Relaxed point defects in Y2Mo3O12 (Pbcn)

Each is one defect in a periodic cell, named by the atoms that it adds and removes. Nearby atoms may have rearranged, and its site needn't be the most stable one. Unless it was free, the lattice is the bulk crystal's, which may come from another functional.

One O vacancy (Mo12O47Y8, charge +2), loosely relaxed in r2SCAN:
67
Lattice="0 10.0194 0 0 0 10.1281 13.9813 0 0" pbc="T T T"
O 3.641 1.877 0.045
O 10.282 8.254 0.141
Y 5.315 7.595 0.165
Y 1.498 2.512 0.282
O 10.498 3.342 0.391
O 7.449 8.207 0.538
O 13.387 3.23 0.663
O 12.007 5.729 0.916
O 8.888 0.626 0.973
Mo 8.964 8.884 1.119
Mo 11.909 4.003 1.229
O 13.095 8.844 1.328
O 5.889 5.786 1.464
O 7.517 3.494 1.649
O 1.11 0.854 1.737
O 2.47 3.659 2.148
O 4.777 8.572 2.142
Mo 13.949 9.795 2.534
Mo 6.664 4.703 2.555
O 9.186 8.412 2.811
O 11.776 3.679 2.968
O 12.812 0.791 3.446
O 7.78 5.584 3.544
O 5.2 4.001 3.578
Mo 3.261 4.192 3.592
O 0.84 8.719 3.622
Mo 5.016 8.976 3.841
O 5.056 0.721 4.084
O 2.585 5.717 4.079
O 6.531 8.259 4.372
Y 12.028 2.389 4.786
Y 8.63 7.45 4.752
O 3.71 8.31 4.81
O 3.006 3.035 4.853
O 10.701 6.744 5.213
O 10.05 1.755 5.339
Y 1.674 7.531 5.335
Y 5.186 2.345 5.58
O 13.579 6.687 5.565
O 7.244 1.628 5.91
O 12.072 4.287 5.919
Mo 12.04 6.045 6.136
O 8.867 9.267 6.054
Mo 8.824 0.977 6.353
O 13.175 1.366 6.385
O 7.922 6.184 6.454
O 5.828 4.221 6.578
O 1.133 9.254 6.65
O 2.252 6.413 7.206
O 4.402 1.557 7.403
Mo 0.02 0.288 7.522
Mo 6.938 5.224 7.547
O 11.846 6.43 7.841
O 9.128 1.321 8.048
O 12.827 9.31 8.359
O 7.972 4.187 8.53
O 6.028 6.303 8.593
O 0.922 1.244 8.703
Mo 1.982 6.1 8.923
Mo 4.83 1.189 9.089
O 1.882 4.362 9.22
O 4.869 9.464 9.251
O 0.48 6.86 9.42
O 6.414 1.833 9.469
Y 12.347 7.567 9.751
Y 8.546 2.475 9.904
O 3.299 6.768 9.892

One O vacancy (Mo12O47Y8, charge +1, atomic moments summing to 0.9 μB), loosely relaxed in r2SCAN:
67
Lattice="0 10.0194 0 0 0 10.1281 13.9813 0 0" pbc="T T T"
O 10.268 8.226 0.147
Y 1.554 2.517 0.289
Y 5.304 7.513 0.269
O 10.53 3.266 0.37
O 13.409 3.205 0.641
O 7.437 8.196 0.585
O 12.003 5.691 0.881
O 8.895 0.606 0.988
Mo 8.961 8.867 1.141
Mo 11.922 3.962 1.203
O 13.061 8.821 1.343
O 7.529 3.483 1.606
O 5.779 5.763 1.592
O 1.103 0.815 1.688
O 2.453 3.643 2.095
O 4.754 8.62 2.161
Mo 13.938 9.792 2.52
Mo 6.72 4.677 2.616
O 9.205 8.413 2.832
O 11.789 3.655 2.947
O 12.817 0.81 3.427
Mo 3.229 4.279 3.529
O 5.218 4.032 3.583
O 7.819 5.617 3.612
O 0.825 8.733 3.623
Mo 5.014 9.021 3.856
O 5.091 0.76 4.056
O 2.486 5.778 4.072
O 6.526 8.294 4.39
Y 12.039 2.399 4.786
Y 8.597 7.443 4.768
O 3.695 8.394 4.838
O 3.094 3.092 4.857
O 10.696 6.754 5.204
O 10.075 1.774 5.347
Y 1.69 7.531 5.321
Y 5.161 2.447 5.496
O 13.559 6.744 5.588
O 7.264 1.669 5.874
O 12.088 4.308 5.903
O 8.858 9.291 6.049
Mo 12.03 6.066 6.135
Mo 8.819 1.004 6.346
O 13.164 1.355 6.38
O 7.951 6.228 6.535
O 5.867 4.241 6.627
O 1.134 9.259 6.666
O 2.246 6.434 7.207
O 4.486 1.449 7.307
Mo 0.012 0.285 7.527
Mo 6.965 5.238 7.603
O 11.811 6.432 7.843
O 9.106 1.345 8.046
O 12.82 9.299 8.367
O 8.007 4.197 8.574
O 0.898 1.252 8.702
O 6.032 6.282 8.661
Mo 1.967 6.103 8.918
Mo 4.857 1.088 9.004
O 1.869 4.361 9.19
O 4.897 9.366 9.221
O 6.424 1.753 9.426
O 0.457 6.851 9.416
Y 12.328 7.555 9.75
Y 8.505 2.47 9.943
O 3.268 6.771 9.899
O 3.632 1.802 10.04

One Y vacancy (Mo12O48Y7, charge -3), loosely relaxed in r2SCAN:
67
Lattice="0 10.0194 0 0 0 10.1281 13.9813 0 0" pbc="T T T"
O 10.268 8.235 0.144
O 10.674 3.213 0.178
Y 5.288 7.466 0.31
O 7.466 8.179 0.726
O 8.922 0.63 0.903
O 13.396 3.412 0.979
O 11.855 5.79 0.967
O 13.15 8.834 1.199
Mo 9.008 8.906 1.155
Mo 11.851 4.029 1.27
O 7.863 3.7 1.356
O 5.897 5.767 1.718
O 1.336 0.51 2.035
O 4.764 8.62 2.165
O 2.473 3.958 2.284
Mo 7.044 4.721 2.537
Mo 13.948 9.687 2.559
O 9.328 8.582 2.868
O 11.436 3.699 2.974
O 12.79 0.798 3.328
O 8.221 5.735 3.383
O 6.197 3.721 3.707
O 0.502 8.481 3.757
Mo 2.052 4.023 3.917
Mo 5.029 8.952 3.871
O 5.213 0.667 4.108
O 0.429 3.331 4.219
O 2.05 5.737 4.399
O 6.523 8.146 4.374
Y 12.395 2.531 4.635
Y 8.691 7.496 4.72
O 3.664 8.368 4.807
O 3.302 3.153 4.88
O 10.26 1.794 5.165
O 10.727 6.856 5.295
Y 5.294 2.496 5.409
Y 1.603 7.617 5.469
O 7.482 1.841 5.816
O 8.914 9.374 5.913
O 11.945 4.347 5.955
O 13.548 6.715 6.038
Mo 9.029 1.101 6.199
Mo 11.945 6.059 6.326
O 12.959 1.394 6.442
O 7.89 6.295 6.442
O 1.095 9.42 6.648
O 5.865 4.269 6.711
O 4.71 1.346 7.176
O 2.483 6.787 7.329
Mo 13.786 0.253 7.546
Mo 7.028 5.258 7.581
O 9.406 1.407 7.896
O 11.52 6.267 8.016
O 12.625 9.061 8.189
O 8.182 4.22 8.407
O 0.495 1.097 8.835
O 2.104 4.425 8.782
O 6.183 6.248 8.76
Mo 5.072 0.992 8.898
Mo 2.067 6.107 8.92
O 5.11 9.236 9.165
O 6.668 1.691 9.299
O 0.424 6.653 9.374
Y 8.704 2.476 9.767
Y 12.398 7.497 9.765
O 3.911 1.687 9.902
O 3.307 6.673 10.1

One Y vacancy (Mo12O48Y7, charge -2, atomic moments summing to 0.8 μB), loosely relaxed in r2SCAN:
67
Lattice="0 10.0194 0 0 0 10.1281 13.9813 0 0" pbc="T T T"
O 10.682 3.217 0.159
O 10.273 8.236 0.166
Y 5.313 7.472 0.312
O 7.462 8.194 0.729
O 8.93 0.639 0.911
O 13.411 3.372 0.94
O 11.9 5.769 0.958
Mo 11.866 4.006 1.246
Mo 9.002 8.917 1.168
O 13.176 8.863 1.189
O 7.868 3.705 1.358
O 5.893 5.768 1.715
O 1.351 0.552 2.019
O 4.756 8.613 2.166
O 2.427 3.938 2.252
Mo 7.041 4.723 2.536
Mo 13.967 9.717 2.543
O 11.457 3.676 2.949
O 9.317 8.593 2.879
O 12.818 0.828 3.325
O 8.219 5.736 3.382
O 6.188 3.721 3.702
O 0.524 8.519 3.752
Mo 2.036 3.985 3.909
Mo 5.025 8.945 3.87
O 5.202 0.659 4.108
O 0.425 3.284 4.216
O 2.033 5.704 4.389
O 6.516 8.142 4.376
Y 12.347 2.547 4.654
Y 8.677 7.491 4.728
O 3.29 3.127 4.847
O 3.655 8.353 4.807
O 10.266 1.783 5.183
O 10.739 6.867 5.299
Y 5.317 2.489 5.402
Y 1.615 7.61 5.435
O 7.478 1.833 5.824
O 8.911 9.368 5.928
O 11.971 4.362 5.956
O 13.558 6.744 6.024
Mo 9.023 1.092 6.212
Mo 11.958 6.079 6.322
O 7.886 6.283 6.443
O 13 1.391 6.453
O 5.85 4.265 6.709
O 1.12 9.404 6.673
O 4.698 1.347 7.171
O 2.451 6.765 7.328
Mo 13.814 0.256 7.561
Mo 7.015 5.252 7.58
O 9.397 1.398 7.908
O 11.55 6.297 8.016
O 12.656 9.087 8.207
O 8.167 4.214 8.409
O 2.072 4.419 8.797
O 6.167 6.246 8.757
Mo 5.056 0.991 8.891
O 0.55 1.112 8.851
Mo 2.051 6.117 8.945
O 5.084 9.238 9.164
O 6.65 1.686 9.306
O 0.424 6.673 9.41
Y 8.68 2.477 9.77
Y 12.362 7.51 9.783
O 3.885 1.696 9.886
O 3.294 6.668 10.102

One interstitial Y atom (Mo12O48Y9, charge +3), loosely relaxed in r2SCAN:
69
Lattice="0 10.0194 0 0 0 10.1281 13.9813 0 0" pbc="T T T"
O 3.819 1.882 0.232
Y 1.502 2.637 0.171
O 10.696 3.374 0.195
O 10.404 8.327 0.236
Y 5.433 7.477 0.252
O 7.515 8.224 0.572
O 13.514 3.251 0.827
O 8.948 0.674 0.956
O 12.1 5.771 0.952
Mo 9.027 8.938 1.146
Mo 11.966 4.04 1.219
O 13.559 9.108 1.174
O 7.772 3.7 1.37
O 5.762 5.688 1.617
O 1.74 1.011 1.962
O 2.421 3.644 2.148
O 4.721 8.594 2.164
Y 3.874 1.895 2.471
Mo 6.742 4.539 2.502
Mo 0.336 9.948 2.507
O 9.215 8.476 2.839
O 11.598 3.698 2.903
O 13.128 0.925 3.308
O 5.607 3.289 3.273
O 7.712 5.444 3.645
O 0.965 8.777 3.636
Mo 1.948 3.977 3.87
Mo 4.984 8.851 3.879
O 4.816 0.657 4.075
O 0.342 3.457 4.218
O 2.156 5.646 4.274
O 6.547 8.277 4.359
O 3.169 2.87 4.605
Y 12.219 2.532 4.735
Y 8.661 7.376 4.709
O 3.741 8.089 4.823
O 10.21 1.721 5.259
O 10.692 6.748 5.292
Y 1.607 7.545 5.427
Y 5.332 2.477 5.538
O 7.331 1.638 5.732
O 13.54 6.748 5.696
O 8.91 9.266 5.914
O 12.028 4.324 6.043
Mo 8.923 0.975 6.206
Mo 12.006 6.076 6.261
O 13.189 1.365 6.386
O 5.845 4.323 6.527
O 7.934 6.288 6.509
O 1.197 9.334 6.667
O 2.336 6.491 7.25
O 4.54 1.602 7.449
Mo 0.038 0.32 7.528
Mo 6.992 5.242 7.542
O 9.182 1.306 7.916
O 11.814 6.483 7.965
O 12.867 9.311 8.349
O 8.059 4.137 8.39
O 0.931 1.286 8.73
O 6.092 6.22 8.694
Mo 2.076 6.162 8.955
Mo 4.966 1.166 9.103
O 2.093 4.4 9.211
O 4.987 9.459 9.29
O 0.526 6.811 9.445
O 6.543 1.768 9.466
Y 8.741 2.493 9.788
Y 12.439 7.632 9.809
O 3.339 6.915 9.918

One interstitial Y atom (Mo12O48Y9, charge +2, atomic moments summing to 0.9 μB), loosely relaxed in r2SCAN:
69
Lattice="0 10.0194 0 0 0 10.1281 13.9813 0 0" pbc="T T T"
O 3.802 1.844 0.217
Y 1.523 2.66 0.233
O 10.687 3.368 0.172
O 10.403 8.318 0.229
Y 5.416 7.478 0.271
O 7.518 8.223 0.548
O 13.489 3.24 0.81
O 8.953 0.668 0.951
O 12.088 5.762 0.954
Mo 9.026 8.931 1.136
Mo 11.95 4.027 1.212
O 13.515 9.061 1.172
O 7.841 3.724 1.36
O 5.815 5.695 1.614
O 1.69 0.945 1.946
O 2.453 3.572 2.108
O 4.735 8.584 2.173
Y 3.846 1.956 2.518
Mo 6.807 4.553 2.5
Mo 0.293 9.913 2.503
O 9.207 8.464 2.828
O 11.575 3.674 2.891
O 13.069 0.885 3.296
O 5.711 3.298 3.262
O 7.775 5.463 3.647
O 0.91 8.748 3.646
Mo 1.885 4.05 3.896
Mo 5.006 8.864 3.889
O 4.909 0.656 4.073
O 0.3 3.399 4.247
O 2.223 5.737 4.24
O 6.555 8.245 4.38
O 3.268 2.858 4.506
Y 12.256 2.524 4.731
Y 8.661 7.387 4.719
O 3.737 8.174 4.853
O 10.199 1.755 5.25
O 10.699 6.77 5.292
Y 1.625 7.532 5.41
Y 5.251 2.513 5.512
O 7.322 1.69 5.726
O 13.544 6.734 5.718
O 8.892 9.3 5.89
O 11.997 4.326 6.039
Mo 8.902 1.013 6.187
Mo 12.001 6.074 6.263
O 13.18 1.363 6.416
O 5.838 4.347 6.527
O 7.94 6.306 6.527
O 1.2 9.339 6.678
O 2.349 6.518 7.266
O 4.551 1.601 7.457
Mo 6.979 5.258 7.545
Mo 0.048 0.321 7.552
O 9.17 1.326 7.904
O 11.799 6.468 7.97
O 8.037 4.146 8.402
O 12.875 9.296 8.361
O 6.074 6.234 8.694
O 0.93 1.28 8.762
Mo 2.076 6.145 8.959
Mo 4.958 1.151 9.109
O 2.085 4.383 9.166
O 4.981 9.436 9.283
O 6.535 1.76 9.495
O 0.522 6.787 9.451
Y 8.726 2.489 9.777
Y 12.443 7.617 9.808
O 3.337 6.871 9.947

One interstitial Mo atom (Mo13O48Y8, charge +6), loosely relaxed in r2SCAN:
69
Lattice="0 10.0194 0 0 0 10.1281 13.9813 0 0" pbc="T T T"
Y 1.906 2.567 0.187
O 10.276 8.139 0.255
Y 5.299 7.381 0.394
O 10.82 2.638 0.503
O 11.722 5.538 0.521
O 7.5 8.384 0.656
O 13.652 3.55 0.761
Mo 12.032 3.949 1.058
Mo 9.05 8.714 1.322
O 13.03 8.748 1.401
O 0.751 0.997 1.577
O 6.584 5.392 1.558
O 9.447 0.61 1.675
O 2.376 3.771 2.045
O 8.781 3.117 2.167
O 4.833 8.507 2.23
Mo 13.565 0.027 2.407
Mo 10.268 2.026 2.48
O 11.949 1.143 2.732
Mo 7.334 4.38 2.738
O 11.467 3.664 2.808
O 9.168 7.956 2.857
O 6.125 3.493 3.586
Mo 1.98 4.092 3.724
O 0.3 9.368 3.816
O 8.11 5.407 3.888
Mo 4.911 8.958 3.936
O 0.411 3.268 4.049
O 1.798 5.803 4.03
O 4.985 0.688 4.151
O 10.04 1.925 4.329
O 6.387 8.228 4.59
O 3.216 3.425 4.788
O 3.487 8.346 4.758
Y 12.521 2.807 4.889
Y 8.37 7.381 4.977
O 10.531 7.046 5.281
Y 1.485 7.663 5.349
Y 5.088 2.489 5.434
O 7.4 1.809 5.593
O 13.362 6.878 5.574
O 8.928 9.53 5.642
Mo 8.975 1.211 5.804
O 11.741 4.486 5.879
Mo 11.831 6.262 6.146
O 12.909 1.386 6.414
O 0.979 9.394 6.729
O 6.019 4.086 6.788
O 7.849 6.306 6.787
O 2.112 6.591 7.204
O 4.992 1.285 7.338
O 9.525 1.624 7.42
Mo 13.88 0.432 7.595
Mo 6.987 5.153 7.784
O 11.662 6.585 7.861
O 12.776 9.463 8.551
O 0.807 1.482 8.672
O 8.203 4.204 8.733
O 5.984 6.027 8.899
Mo 1.988 6.126 8.899
Mo 5.218 0.93 9.038
O 2.026 4.366 9.064
O 5.138 9.224 9.29
Y 8.808 2.342 9.383
O 0.437 6.721 9.513
O 6.872 1.495 9.551
Y 12.431 7.592 9.651
O 3.928 1.716 9.944
O 3.291 6.812 9.869

One interstitial Mo atom (Mo13O48Y8, charge +5, atomic moments summing to 0.9 μB), loosely relaxed in r2SCAN:
69
Lattice="0 10.0194 0 0 0 10.1281 13.9813 0 0" pbc="T T T"
Y 1.883 2.574 0.199
O 10.277 8.134 0.267
O 10.816 2.666 0.444
Y 5.355 7.395 0.374
O 11.761 5.554 0.546
O 7.492 8.42 0.616
O 13.654 3.523 0.739
Mo 12.041 3.953 1.071
Mo 9.04 8.739 1.322
O 13.038 8.758 1.421
O 9.408 0.578 1.56
O 0.782 0.989 1.589
O 6.653 5.445 1.553
O 2.329 3.748 2.086
O 8.807 3.173 2.179
O 4.853 8.458 2.247
Mo 13.568 0.047 2.421
Mo 10.293 2.071 2.394
O 11.992 1.169 2.715
Mo 7.346 4.4 2.741
O 11.551 3.741 2.828
O 9.111 7.945 2.855
O 6.089 3.496 3.499
Mo 1.941 4.059 3.772
Mo 4.897 8.931 3.947
O 0.281 9.389 3.851
O 8.068 5.393 3.951
O 4.97 0.663 4.141
O 0.387 3.224 4.114
O 1.752 5.775 4.071
O 10.08 1.941 4.376
O 6.352 8.208 4.643
O 3.219 3.41 4.806
O 3.46 8.332 4.754
Y 12.427 2.76 4.868
Y 8.381 7.409 4.977
O 10.523 6.986 5.303
Y 5.128 2.493 5.397
Y 1.45 7.663 5.354
O 7.41 1.837 5.489
O 13.348 6.858 5.617
O 8.938 9.532 5.594
Mo 8.99 1.227 5.741
O 11.758 4.453 5.947
Mo 11.823 6.226 6.189
O 12.911 1.365 6.42
O 6.06 4.099 6.744
O 7.898 6.309 6.814
O 0.981 9.383 6.755
O 2.108 6.596 7.209
O 4.996 1.293 7.303
O 9.511 1.642 7.384
Mo 13.875 0.429 7.607
Mo 7.023 5.136 7.779
O 11.647 6.579 7.898
O 12.771 9.462 8.567
O 0.799 1.489 8.679
O 8.199 4.157 8.744
O 6.003 6.009 8.884
Mo 1.996 6.148 8.911
Mo 5.2 0.944 9.01
O 2.022 4.389 9.092
O 5.118 9.239 9.275
Y 8.829 2.267 9.365
O 6.843 1.507 9.525
O 0.455 6.758 9.532
Y 12.414 7.597 9.691
O 3.911 1.74 9.912
O 3.325 6.824 9.856

O in place of one Y atom (Mo12O49Y7, charge +1, atomic moments summing to 1.7 μB), loosely relaxed in r2SCAN:
68
Lattice="0 10.0194 0 0 0 10.1281 13.9813 0 0" pbc="T T T"
O 10.291 8.228 0.175
O 10.513 3.233 0.275
Y 5.294 7.471 0.312
O 13.307 3.039 0.596
O 7.418 8.227 0.579
O 8.88 0.641 0.875
O 12.093 5.617 0.855
Mo 8.955 8.915 1.106
Mo 11.928 3.863 1.169
O 7.637 3.64 1.374
O 13.018 8.842 1.4
O 1.221 0.639 1.674
O 5.802 5.828 1.689
O 4.694 8.709 2.101
O 2.288 3.446 2.274
Mo 6.921 4.756 2.524
Mo 0.027 9.762 2.546
O 9.19 8.582 2.82
O 11.741 3.576 2.929
O 8.172 5.707 3.306
O 13.013 0.854 3.549
O 0.867 8.635 3.608
O 6.027 3.833 3.729
Mo 4.994 8.953 3.824
Mo 2.018 3.809 3.949
O 5.134 0.656 4.162
O 2.036 5.57 4.181
O 6.491 8.142 4.268
O 0.443 3.144 4.428
Y 8.611 7.458 4.68
Y 12.282 2.588 4.805
O 3.674 8.289 4.787
O 3.273 3.06 4.945
O 10.69 6.837 5.21
Y 1.675 7.449 5.279
Y 5.37 2.529 5.35
O 10.351 1.711 5.469
O 7.464 1.796 5.723
O 13.527 6.837 5.712
O 8.86 9.311 5.939
O 12.009 4.423 6.05
Mo 11.976 6.182 6.22
Mo 8.94 1.013 6.281
O 7.827 6.187 6.365
O 1.065 9.423 6.56
O 13.288 1.56 6.808
O 5.767 4.208 6.799
O 4.614 1.394 7.274
O 2.312 6.684 7.25
Mo 6.947 5.263 7.577
Mo 0.269 0.429 7.688
O 11.702 6.65 7.898
O 9.054 1.265 8.023
O 8.063 4.23 8.476
O 1.965 1.109 8.632
O 6.117 6.369 8.67
O 13.225 9.473 8.666
O 2.065 4.336 8.807
Mo 2.026 6.055 8.889
Mo 4.702 1.13 8.975
O 4.701 9.451 9.262
O 0.442 6.658 9.449
O 6.181 1.792 9.546
O 2 1.939 9.751
Y 8.572 2.509 9.836
Y 12.375 7.483 9.883
O 3.314 6.647 9.961
O 3.281 2.041 10.119

O in place of one Y atom (Mo12O49Y7, charge -1), loosely relaxed in r2SCAN:
68
Lattice="0 10.0194 0 0 0 10.1281 13.9813 0 0" pbc="T T T"
O 10.276 8.249 0.095
O 10.491 3.323 0.241
Y 5.292 7.448 0.312
O 7.443 8.204 0.554
O 13.27 3.208 0.661
O 8.883 0.63 0.892
O 11.997 5.739 0.968
Mo 8.976 8.894 1.079
Mo 11.862 3.967 1.212
O 12.966 8.939 1.336
O 7.692 3.623 1.409
O 5.871 5.817 1.703
O 1.087 0.736 2.062
O 4.769 8.673 2.116
O 2.368 3.733 2.26
Mo 6.966 4.736 2.556
Mo 13.865 9.726 2.672
O 9.227 8.505 2.784
O 11.62 3.579 2.943
O 8.217 5.68 3.358
O 0.694 8.454 3.615
O 12.75 0.646 3.716
O 6.061 3.816 3.747
Mo 5.045 8.925 3.839
Mo 2.034 3.854 3.91
O 5.279 0.624 4.148
O 0.396 3.262 4.302
O 6.504 8.053 4.316
O 2.157 5.578 4.366
Y 8.667 7.457 4.692
Y 12.359 2.551 4.76
O 3.262 2.932 4.849
O 3.676 8.342 4.769
O 10.725 6.853 5.249
Y 1.657 7.462 5.305
O 10.308 1.781 5.434
Y 5.304 2.502 5.357
O 7.462 1.859 5.762
O 13.561 6.689 5.837
O 8.845 9.352 5.887
O 11.902 4.372 6.08
Mo 8.944 1.059 6.265
Mo 11.965 6.117 6.283
O 7.864 6.194 6.386
O 0.97 9.407 6.397
O 13.213 1.548 6.711
O 5.769 4.225 6.749
O 4.681 1.321 7.239
O 2.401 6.956 7.324
Mo 0.231 0.411 7.577
Mo 6.949 5.25 7.562
O 9.111 1.282 8.012
O 11.667 6.58 7.958
O 1.713 1.295 8.373
O 8.045 4.208 8.467
O 13.216 9.447 8.603
O 2.092 4.492 8.651
O 6.113 6.34 8.663
Mo 2.055 6.169 8.886
Mo 4.821 1.086 8.956
O 4.865 9.397 9.258
O 0.443 6.708 9.435
O 6.29 1.819 9.514
O 2.054 1.377 9.809
Y 8.592 2.494 9.835
O 3.379 1.922 9.875
Y 12.43 7.519 9.892
O 3.317 6.685 10.057

O in place of one Y atom (Mo12O49Y7, charge -3), loosely relaxed in r2SCAN:
68
Lattice="0 10.0194 0 0 0 10.1281 13.9813 0 0" pbc="T T T"
O 10.623 3.264 0.17
O 10.292 8.163 0.173
Y 5.339 7.414 0.309
O 7.494 8.154 0.73
O 8.986 0.594 0.873
O 13.349 3.296 0.933
O 2.519 4.208 0.99
O 11.928 5.762 1.032
O 13.101 8.971 1.135
Mo 9.037 8.872 1.161
O 7.828 3.647 1.341
Mo 11.846 3.992 1.27
O 5.899 5.731 1.763
O 1.294 0.593 2.103
O 4.766 8.576 2.151
O 2.306 4.07 2.281
Mo 7.058 4.673 2.549
Mo 13.937 9.678 2.553
O 9.332 8.57 2.883
O 11.437 3.612 2.968
O 8.272 5.682 3.355
O 12.79 0.666 3.495
O 0.551 8.329 3.559
O 6.23 3.675 3.738
Mo 5.023 8.903 3.858
Mo 1.974 3.971 4.006
O 5.23 0.617 4.095
O 0.367 3.262 4.311
O 6.502 8.076 4.372
O 2.034 5.64 4.61
Y 12.309 2.475 4.687
Y 8.671 7.454 4.71
O 3.29 3.033 4.781
O 3.64 8.327 4.773
O 10.177 1.738 5.112
Y 5.283 2.438 5.417
O 10.696 6.884 5.373
Y 1.543 7.654 5.41
O 7.444 1.807 5.862
O 11.885 4.348 5.927
O 8.863 9.329 5.927
O 13.524 6.697 6.008
Mo 8.993 1.054 6.204
Mo 11.93 6.048 6.349
O 0.874 9.567 6.282
O 7.856 6.202 6.38
O 12.732 1.475 6.613
O 5.795 4.219 6.733
O 4.698 1.258 7.156
O 2.307 7.239 7.436
Mo 13.712 0.243 7.469
Mo 7.012 5.19 7.554
O 9.425 1.367 7.885
O 11.571 6.216 8.061
O 12.665 8.963 8.139
O 8.177 4.137 8.342
O 2.172 4.607 8.281
O 0.606 0.954 8.727
O 6.251 6.209 8.761
Mo 5.072 0.932 8.884
Mo 2.073 6.198 8.858
O 5.131 9.186 9.175
O 6.667 1.646 9.277
O 0.448 6.587 9.511
Y 8.694 2.435 9.748
Y 12.438 7.469 9.798
O 3.907 1.615 9.889
O 3.401 6.646 9.983

O in place of one Y atom (Mo12O49Y7, charge +2, atomic moments summing to 2.5 μB), loosely relaxed in r2SCAN:
68
Lattice="0 10.0194 0 0 0 10.1281 13.9813 0 0" pbc="T T T"
O 10.599 3.372 0.279
Y 5.287 7.423 0.323
O 10.254 8.214 0.269
O 13.402 3.077 0.5
O 7.371 8.25 0.611
O 12.323 5.709 0.801
O 8.873 0.659 0.895
Mo 12.048 3.936 1.124
Mo 8.897 8.938 1.16
O 13.135 9.171 1.24
O 7.683 3.635 1.381
O 5.795 5.782 1.692
O 1.375 0.891 1.885
O 4.665 8.628 2.125
O 2.23 3.176 2.292
Mo 6.942 4.739 2.531
Mo 0.1 9.907 2.548
O 11.905 3.625 2.868
O 9.103 8.621 2.875
O 8.173 5.719 3.308
O 0.853 8.62 3.491
O 13.054 0.873 3.611
O 6.062 3.806 3.739
Mo 4.954 8.908 3.844
Mo 1.986 3.716 3.982
O 1.927 5.482 4.07
O 5.091 0.618 4.166
O 6.448 8.114 4.306
O 0.479 3.031 4.547
Y 8.557 7.451 4.729
Y 12.254 2.607 4.835
O 3.634 8.225 4.805
O 3.279 3.126 5.014
Y 1.619 7.406 5.174
Y 5.397 2.492 5.342
O 10.646 6.863 5.265
O 10.363 1.658 5.445
O 13.475 6.89 5.607
O 7.48 1.797 5.777
O 8.82 9.297 6.005
O 12.019 4.46 6.052
Mo 11.971 6.224 6.223
Mo 8.957 1 6.309
O 7.761 6.141 6.363
O 1.052 9.445 6.377
O 13.313 1.595 6.777
O 5.721 4.144 6.844
O 4.683 1.292 7.242
O 1.994 6.655 7.28
Mo 0.306 0.414 7.565
Mo 6.915 5.209 7.59
O 11.802 6.727 7.912
O 9.135 1.284 8.04
O 8.067 4.198 8.469
O 13.262 9.436 8.524
O 2.012 0.995 8.568
O 6.103 6.309 8.702
Mo 4.784 1.077 8.948
O 1.728 4.345 8.937
Mo 1.875 6.071 8.946
O 4.767 9.407 9.277
O 6.257 1.759 9.507
O 2.035 1.839 9.671
O 0.386 6.748 9.714
Y 8.631 2.531 9.844
O 3.287 6.594 9.865
Y 12.321 7.708 9.871
O 3.308 2.026 10.015

O in place of one Y atom (Mo12O49Y7, charge -2, atomic moments summing to 0.9 μB), loosely relaxed in r2SCAN:
68
Lattice="0 10.0194 0 0 0 10.1281 13.9813 0 0" pbc="T T T"
O 3.901 2.329 0.099
O 10.293 8.296 0.112
O 10.524 3.32 0.207
Y 5.3 7.47 0.301
O 7.47 8.166 0.584
O 13.299 3.364 0.829
O 8.851 0.643 0.881
O 11.882 5.808 1.008
Mo 8.986 8.912 1.092
O 13.117 8.931 1.211
O 7.696 3.665 1.324
Mo 11.812 4.041 1.256
O 5.855 5.819 1.717
O 1.302 0.584 2.128
O 4.781 8.696 2.106
O 2.353 3.977 2.265
Mo 6.977 4.732 2.521
Mo 13.937 9.69 2.61
O 9.258 8.548 2.803
O 11.473 3.644 2.964
O 8.219 5.687 3.328
O 12.781 0.706 3.505
O 6.113 3.761 3.708
O 0.552 8.387 3.665
Mo 5.031 8.91 3.84
Mo 1.994 3.958 3.917
O 5.239 0.608 4.182
O 0.356 3.326 4.231
O 6.501 8.05 4.309
O 2.087 5.634 4.502
Y 12.342 2.515 4.704
Y 8.683 7.46 4.677
O 3.663 8.295 4.742
O 3.251 2.995 4.79
O 10.197 1.798 5.259
Y 5.261 2.514 5.341
O 10.706 6.854 5.286
Y 1.586 7.569 5.424
O 7.39 1.814 5.842
O 8.851 9.35 5.876
O 11.895 4.353 6.009
O 13.529 6.705 6
Mo 8.939 1.065 6.225
Mo 11.925 6.075 6.33
O 7.84 6.222 6.374
O 1.104 9.489 6.427
O 12.981 1.462 6.552
O 5.751 4.257 6.698
O 4.573 1.421 7.275
O 2.409 6.9 7.381
Mo 13.949 0.308 7.514
Mo 6.937 5.253 7.535
O 9.248 1.321 7.947
O 11.53 6.373 8.016
O 12.879 9.117 8.287
O 8.043 4.193 8.4
O 0.891 1.13 8.688
O 2.256 4.445 8.735
O 6.109 6.307 8.679
Mo 4.863 1.087 8.948
Mo 2.08 6.12 8.943
O 5.011 9.379 9.187
O 6.438 1.732 9.351
O 0.426 6.55 9.455
Y 8.643 2.493 9.773
Y 12.442 7.524 9.8
O 3.085 1.242 9.975
O 3.308 6.738 10.113
